Relaxed crystal structures

Ag2GaTe3 (Imm2), relaxed in r2SCAN+rVV10:
{"group": "Imm2", "cell": {"a": 13.31, "b": 4.12, "c": 6.577}, "sites": [["Ga", "2a", 0, 0, 0], ["Ag", "4c", 0.3355, 0, 0.0094], ["Te", "2b", 0, 0.5, 0.251], ["Te", "4c", 0.1634, 0, 0.7814]]}

AgMg2GaTe4 (Pmn21), relaxed in r2SCAN+rVV10:
{"group": "Pmn2_1", "cell": {"a": 9.007, "b": 7.681, "c": 7.36}, "sites": [["Mg", "4b", 0.2524, 0.3278, 0], ["Ag", "2a", 0, 0.842, -0.0011], ["Ga", "2a", 0, 0.1745, 0.4974], ["Te", "4b", 0.2415, 0.3281, 0.379], ["Te", "2a", 0, 0.8532, 0.3777], ["Te", "2a", 0, 0.1775, 0.8541]]}
